Relaxed structures from a DFT study of these cases, among others:
- the reaction Al(NMe2)* + F* + HNMe2(g) → Al(NMe2)2* + HF(g) at a top Al atom (originally bonded to 2 O and 2 F) on amorphous Al2O3 with 7.2 F per nm²
- the reaction Al(NMe2)2* + F* → Al vacancy + AlF(NMe2)2(g) at a top Al atom (originally bonded to 2 O and 2 F) on amorphous Al2O3 with 7.2 F per nm²
- the reaction Al* + 3 F* → Al vacancy + AlF3(g) at a top Al atom (originally bonded to 2 O and 2 F) on amorphous Al2O3 with 7.2 F per nm²
- the reaction Al* + 3 F* + 2 HNMe2(g) → Al vacancy + AlF(NMe2)2(g) + 2 HF(g) at a top Al atom (originally bonded to 2 O and 2 F) on amorphous Al2O3 with 7.2 F per nm²
- gaseous AlF(NMe2)2
- the reaction Al(NMe2)* + F* + Ga(NMe2)3(g) → Al(NMe2)2* + GaF(NMe2)2(g) at a top Al atom (originally bonded to 2 O and 2 F) on amorphous Al2O3 with 7.2 F per nm²
- the reaction Al* + 3 F* + 2 Ga(NMe2)3(g) → Al vacancy + AlF(NMe2)2(g) + 2 GaF(NMe2)2(g) at a top Al atom (originally bonded to 2 O and 2 F) on amorphous Al2O3 with 7.2 F per nm²
- a top Al atom (originally bonded to 2 O and 2 F) carrying 1 NMe2 (the surface has 1 F fewer) on amorphous Al2O3 with 7.2 F per nm²

They can include metastable forms and reference structures, such as a clean host or a free molecule. Learned potentials proposed many of the starting structures, and made any amorphous part.

A slab (Al36C4F6H18N2O53), relaxed in r2SCAN+rVV10 with the first 52 atoms held:
119
Lattice="10.3634 0 0 -0.0736 10.699 0 0 0 30" pbc="T T F"
H 0.559 4.656 6
H 9.607 0.713 6.199
H 5.632 10.403 6.731
O 0.467 5.129 6.829
O 9.748 10.666 6.761
H 9.216 6.821 7.071
O 5.081 10.394 7.52
H 5.85 3.325 7.611
H 1.074 0.032 7.696
O 8.667 6.339 7.703
O 9.895 2.857 7.856
O 7.309 9.059 7.923
O 7.394 1.112 8.008
O 5.21 2.731 8.013
O 2.407 3.369 8.13
Al 9.449 4.684 8.081
Al 1.776 5.05 8.104
O 2.843 6.349 8.106
Al 8.641 10.293 8.097
O 1.708 0.529 8.281
Al 1.059 2.227 8.485
Al 5.694 1.061 8.626
O 7.882 4.029 8.639
O 9.609 8.793 8.656
Al 8.473 2.212 8.85
Al 5.698 9.097 8.78
Al 8.071 7.672 8.858
O 3.776 9.044 9.201
Al 3.864 3.176 9.336
O 0.419 4.942 9.326
O 9.387 0.712 9.424
Al 3.141 7.388 9.432
O 4.031 1.361 9.509
O 6.329 7.542 9.528
Al 2.936 10.63 9.5
O 5.972 10.427 9.972
Al 6.879 4.149 10.114
O 0.801 2.328 10.245
O 5.134 4.168 10.174
Al 10.305 8.272 10.16
O 1.593 7.613 10.329
O 9.011 7.104 10.36
O 7.605 2.534 10.503
O 2.728 4.054 10.619
Al 0.226 0.58 10.739
O 4.096 6.629 10.674
Al 0.954 4.024 10.781
O 1.936 10.629 10.955
O 7.274 5.504 11.122
Al 5.875 6.843 11.183
O 9.971 9.604 11.252
Al 4.009 4.947 11.604
Al 8.887 5.885 11.681
Al 5.924 10.098 11.654
O 10.033 4.48 11.909
Al 1.977 7.343 12.038
Al 8.064 1.844 12.082
O 9.785 1.305 12.212
O 6.348 8.445 12.23
O 2.362 5.748 12.423
O 4.429 10.566 12.537
O 6.955 0.558 12.565
O 5.287 5.872 12.574
O 0.315 7.507 12.715
Al 2.603 10.463 12.683
Al 10.04 9.194 12.944
O 2.779 8.568 13.05
O 2.337 1.595 13.102
O 8.011 3.179 13.22
O 3.741 3.966 13.185
Al 0.638 1.342 13.528
O 8.704 5.884 13.502
O 0.891 10.296 13.592
Al 9.6 4.117 13.759
O 8.772 8.636 13.944
Al 5.474 0.482 13.951
Al 2.431 4.945 14.029
Al 7.029 8.592 13.985
O 5.45 2.229 14.132
Al 3.632 2.442 14.055
Al 5.207 5.894 14.285
Al 10.147 6.79 14.317
O 0.669 5.194 14.375
O 10.32 2.542 14.561
Al 6.918 3.078 14.638
Al 2.867 7.906 14.711
F 3.819 0.71 14.824
O 3.517 6.255 14.793
O 6.507 7.089 14.768
O 6.371 10.02 14.849
O 6.236 4.676 15.043
Al 7.719 5.752 15.086
F 2.668 3.439 15.215
F 1.166 7.687 15.166
O 8.64 4.22 15.439
O 7.732 1.803 15.658
F 3.654 8.91 15.731
H 9.814 10.449 15.719
F 9.077 6.734 15.79
Al 9.26 2.652 16.007
Al 7.086 0.244 16.375
H 10.141 9.022 16.687
C 9.719 10.036 16.731
H 5.974 2.84 17.231
N 8.343 10.035 17.156
N 5.638 0.758 17.299
H 4.262 2.37 17.267
H 0 10.627 17.4
F 9.959 2.48 17.479
C 5.268 2.109 17.639
H 3.634 10.656 17.647
H 4.946 9.487 17.703
C 4.68 10.515 17.953
H 8.506 8.405 18.499
C 8.213 9.466 18.482
H 5.246 2.27 18.728
H 7.183 9.535 18.836
H 4.72 10.621 19.049
H 8.849 9.987 19.212

A slab (Al36C4F6H18N2O53), relaxed in r2SCAN+rVV10 with the first 52 atoms held:
119
Lattice="10.3634 0 0 -0.0736 10.699 0 0 0 30" pbc="T T F"
H 0.559 4.656 6
H 9.607 0.713 6.199
H 5.632 10.403 6.731
O 0.467 5.129 6.829
O 9.748 10.666 6.761
H 9.216 6.821 7.071
O 5.081 10.394 7.52
H 5.85 3.325 7.611
H 1.074 0.032 7.696
O 8.667 6.339 7.703
O 9.895 2.857 7.856
O 7.309 9.059 7.923
O 7.394 1.112 8.008
O 5.21 2.731 8.013
O 2.407 3.369 8.13
Al 9.449 4.684 8.081
Al 1.776 5.05 8.104
O 2.843 6.349 8.106
Al 8.641 10.293 8.097
O 1.708 0.529 8.281
Al 1.059 2.227 8.485
Al 5.694 1.061 8.626
O 7.882 4.029 8.639
O 9.609 8.793 8.656
Al 8.473 2.212 8.85
Al 5.698 9.097 8.78
Al 8.071 7.672 8.858
O 3.776 9.044 9.201
Al 3.864 3.176 9.336
O 0.419 4.942 9.326
O 9.387 0.712 9.424
Al 3.141 7.388 9.432
O 4.031 1.361 9.509
O 6.329 7.542 9.528
Al 2.936 10.63 9.5
O 5.972 10.427 9.972
Al 6.879 4.149 10.114
O 0.801 2.328 10.245
O 5.134 4.168 10.174
Al 10.305 8.272 10.16
O 1.593 7.613 10.329
O 9.011 7.104 10.36
O 7.605 2.534 10.503
O 2.728 4.054 10.619
Al 0.226 0.58 10.739
O 4.096 6.629 10.674
Al 0.954 4.024 10.781
O 1.936 10.629 10.955
O 7.274 5.504 11.122
Al 5.875 6.843 11.183
O 9.971 9.604 11.252
Al 4.009 4.947 11.604
Al 8.892 5.868 11.685
Al 5.917 10.105 11.652
O 10.04 4.471 11.921
Al 1.981 7.35 12.036
Al 8.086 1.846 12.072
O 9.809 1.306 12.221
O 6.349 8.458 12.229
O 2.36 5.762 12.429
O 6.988 0.541 12.55
O 5.282 5.889 12.581
O 4.455 10.575 12.589
O 0.322 7.504 12.728
Al 2.616 10.459 12.682
Al 10.051 9.184 12.934
O 2.792 8.574 13.042
O 2.365 1.553 13.193
O 8.018 3.175 13.195
O 3.699 3.968 13.158
O 8.702 5.917 13.496
Al 0.64 1.319 13.572
O 0.909 10.273 13.574
Al 9.586 4.054 13.82
Al 5.58 0.564 13.93
O 5.492 2.319 13.962
Al 2.438 4.948 14.03
Al 7.053 8.632 13.952
O 8.782 8.702 13.961
Al 3.678 2.463 14.057
Al 5.201 5.991 14.289
Al 10.169 6.739 14.313
O 0.671 5.149 14.383
O 10.24 2.446 14.633
Al 6.903 3.204 14.606
Al 2.839 7.941 14.715
O 3.507 6.3 14.794
O 6.521 7.159 14.773
F 4.013 0.821 14.941
O 6.51 10.102 14.872
O 6.182 4.762 15.051
Al 7.719 5.768 15.079
F 2.728 3.462 15.235
F 1.144 7.685 15.176
O 8.564 4.19 15.374
H 10.131 10.039 15.504
F 3.56 8.997 15.737
O 7.423 1.995 15.784
F 9.088 6.739 15.785
Al 9.174 2.489 16.141
Al 7.279 0.312 16.339
C 10.15 10.295 16.555
H 0.84 0.026 16.799
N 9.14 0.529 16.882
H 10.052 9.36 17.118
H 5.786 8.682 17.268
F 9.874 3.163 17.493
N 6.123 0.031 17.663
C 5.543 9.426 18.032
H 4.45 9.433 18.131
H 6.095 2.03 18.311
C 9.125 0.647 18.368
C 5.733 1.044 18.616
H 10.106 0.973 18.719
H 4.638 1.109 18.698
H 8.398 1.387 18.699
H 8.799 10.385 18.826
H 5.959 9.078 18.992
H 6.12 0.845 19.63

A slab (Al36C4F6H18N2O53), relaxed in r2SCAN+rVV10 with the first 52 atoms held:
119
Lattice="10.3634 0 0 -0.0736 10.699 0 0 0 30" pbc="T T F"
H 0.559 4.656 6
H 9.607 0.713 6.199
H 5.632 10.403 6.731
O 0.467 5.129 6.829
O 9.748 10.666 6.761
H 9.216 6.821 7.071
O 5.081 10.394 7.52
H 5.85 3.325 7.611
H 1.074 0.032 7.696
O 8.667 6.339 7.703
O 9.895 2.857 7.856
O 7.309 9.059 7.923
O 7.394 1.112 8.008
O 5.21 2.731 8.013
O 2.407 3.369 8.13
Al 9.449 4.684 8.081
Al 1.776 5.05 8.104
O 2.843 6.349 8.106
Al 8.641 10.293 8.097
O 1.708 0.529 8.281
Al 1.059 2.227 8.485
Al 5.694 1.061 8.626
O 7.882 4.029 8.639
O 9.609 8.793 8.656
Al 8.473 2.212 8.85
Al 5.698 9.097 8.78
Al 8.071 7.672 8.858
O 3.776 9.044 9.201
Al 3.864 3.176 9.336
O 0.419 4.942 9.326
O 9.387 0.712 9.424
Al 3.141 7.388 9.432
O 4.031 1.361 9.509
O 6.329 7.542 9.528
Al 2.936 10.63 9.5
O 5.972 10.427 9.972
Al 6.879 4.149 10.114
O 0.801 2.328 10.245
O 5.134 4.168 10.174
Al 10.305 8.272 10.16
O 1.593 7.613 10.329
O 9.011 7.104 10.36
O 7.605 2.534 10.503
O 2.728 4.054 10.619
Al 0.226 0.58 10.739
O 4.096 6.629 10.674
Al 0.954 4.024 10.781
O 1.936 10.629 10.955
O 7.274 5.504 11.122
Al 5.875 6.843 11.183
O 9.971 9.604 11.252
Al 4.009 4.947 11.604
Al 8.887 5.886 11.681
Al 5.924 10.098 11.654
O 10.034 4.481 11.909
Al 1.976 7.343 12.038
Al 8.064 1.844 12.082
O 9.784 1.305 12.212
O 6.35 8.445 12.229
O 2.362 5.748 12.424
O 4.429 10.565 12.536
O 6.955 0.558 12.566
O 5.286 5.872 12.573
O 0.314 7.508 12.715
Al 2.604 10.463 12.683
Al 10.039 9.195 12.944
O 2.338 1.595 13.101
O 2.779 8.567 13.05
O 8.012 3.18 13.218
O 3.741 3.967 13.186
Al 0.639 1.342 13.527
O 8.704 5.884 13.502
O 0.892 10.296 13.593
Al 9.601 4.118 13.758
Al 5.474 0.483 13.949
O 8.772 8.637 13.945
Al 2.43 4.945 14.029
Al 7.028 8.592 13.986
O 5.451 2.23 14.129
Al 3.632 2.442 14.054
Al 5.206 5.893 14.285
Al 10.146 6.791 14.317
O 0.668 5.195 14.374
O 10.323 2.544 14.559
Al 6.92 3.078 14.636
Al 2.866 7.905 14.711
F 3.819 0.711 14.822
O 3.517 6.255 14.794
O 6.507 7.089 14.769
O 6.364 10.017 14.849
O 6.236 4.675 15.043
Al 7.719 5.752 15.086
F 2.668 3.439 15.215
F 1.164 7.686 15.166
O 8.639 4.219 15.438
O 7.738 1.798 15.651
F 3.644 8.911 15.735
H 9.826 10.491 15.743
F 9.075 6.735 15.79
Al 9.262 2.651 16.004
Al 7.084 0.244 16.37
H 10.144 9.033 16.665
C 9.718 10.043 16.738
N 8.337 10.023 17.144
N 5.641 0.779 17.289
H 4.323 2.445 17.255
H 6.052 2.847 17.265
H -0.012 10.614 17.436
F 9.956 2.477 17.478
H 3.692 0.01 17.623
C 5.31 2.137 17.644
H 4.912 9.519 17.689
C 4.661 10.552 17.936
H 8.498 8.354 18.438
C 8.188 9.411 18.449
H 5.271 2.279 18.735
H 7.15 9.452 18.782
H 4.697 10.659 19.031
H 8.8 9.918 19.21

A slab (Al36C4F6H18N2O53), relaxed in r2SCAN+rVV10 with the first 52 atoms held:
119
Lattice="10.3634 0 0 -0.0736 10.699 0 0 0 30" pbc="T T F"
H 0.559 4.656 6
H 9.607 0.713 6.199
H 5.632 10.403 6.731
O 0.467 5.129 6.829
O 9.748 10.666 6.761
H 9.216 6.821 7.071
O 5.081 10.394 7.52
H 5.85 3.325 7.611
H 1.074 0.032 7.696
O 8.667 6.339 7.703
O 9.895 2.857 7.856
O 7.309 9.059 7.923
O 7.394 1.112 8.008
O 5.21 2.731 8.013
O 2.407 3.369 8.13
Al 9.449 4.684 8.081
Al 1.776 5.05 8.104
O 2.843 6.349 8.106
Al 8.641 10.293 8.097
O 1.708 0.529 8.281
Al 1.059 2.227 8.485
Al 5.694 1.061 8.626
O 7.882 4.029 8.639
O 9.609 8.793 8.656
Al 8.473 2.212 8.85
Al 5.698 9.097 8.78
Al 8.071 7.672 8.858
O 3.776 9.044 9.201
Al 3.864 3.176 9.336
O 0.419 4.942 9.326
O 9.387 0.712 9.424
Al 3.141 7.388 9.432
O 4.031 1.361 9.509
O 6.329 7.542 9.528
Al 2.936 10.63 9.5
O 5.972 10.427 9.972
Al 6.879 4.149 10.114
O 0.801 2.328 10.245
O 5.134 4.168 10.174
Al 10.305 8.272 10.16
O 1.593 7.613 10.329
O 9.011 7.104 10.36
O 7.605 2.534 10.503
O 2.728 4.054 10.619
Al 0.226 0.58 10.739
O 4.096 6.629 10.674
Al 0.954 4.024 10.781
O 1.936 10.629 10.955
O 7.274 5.504 11.122
Al 5.875 6.843 11.183
O 9.971 9.604 11.252
Al 4.009 4.947 11.604
Al 5.961 9.945 11.618
Al 8.867 5.925 11.695
O 10.027 4.523 11.904
Al 1.962 7.327 12.025
Al 8.138 1.83 12.059
O 6.313 8.339 12.057
O 9.836 1.25 12.287
O 2.37 5.747 12.434
O 7.021 0.503 12.506
O 5.287 5.841 12.603
O 4.482 10.552 12.596
O 0.285 7.491 12.689
Al 2.631 10.386 12.687
Al 10.025 9.172 12.931
O 2.831 8.524 13.001
O 7.948 3.101 13.237
O 3.684 3.938 13.151
O 8.698 5.889 13.542
O 0.958 10.172 13.493
O 2.504 1.331 13.603
Al 5.744 0.479 13.75
Al 9.662 4.201 13.732
Al 0.619 1.189 13.789
Al 3.647 2.553 14.126
Al 2.436 5.02 14.056
O 8.964 8.585 14.192
Al 5.284 6.012 14.303
O 5.346 2.055 14.405
O 0.159 2.79 14.365
O 0.693 5.337 14.422
Al 10.124 6.893 14.356
Al 6.962 3.065 14.723
Al 2.88 7.97 14.682
O 3.573 6.337 14.809
O 6.213 4.662 15.022
O 6.605 7.094 15.001
Al 7.418 8.677 15.036
O 6.318 10.099 14.955
Al 7.758 5.647 15.125
F 1.194 7.785 15.193
F 10.093 0.713 15.324
F 2.793 3.575 15.321
O 8.621 4.088 15.408
F 3.602 9.131 15.614
O 7.737 1.742 15.718
Al 9.44 2.436 15.811
F 9.083 6.636 15.888
Al 6.957 0.312 16.442
H 9.869 9.725 16.644
N 7.799 9.322 16.845
F 9.993 2.477 17.373
H 5.916 8.507 17.433
C 9.177 9.338 17.385
N 5.777 0.922 17.633
H 9.482 8.326 17.662
H 4.369 9.988 17.67
H 6.771 2.775 17.842
C 6.934 8.6 17.815
H 4.996 2.878 17.879
H 3.703 0.845 18.005
H 7.329 7.593 17.985
C 4.611 0.244 18.164
C 5.864 2.267 18.175
H 9.23 9.969 18.277
H 6.895 9.126 18.773
H 4.691 0.07 19.247
H 5.888 2.256 19.274
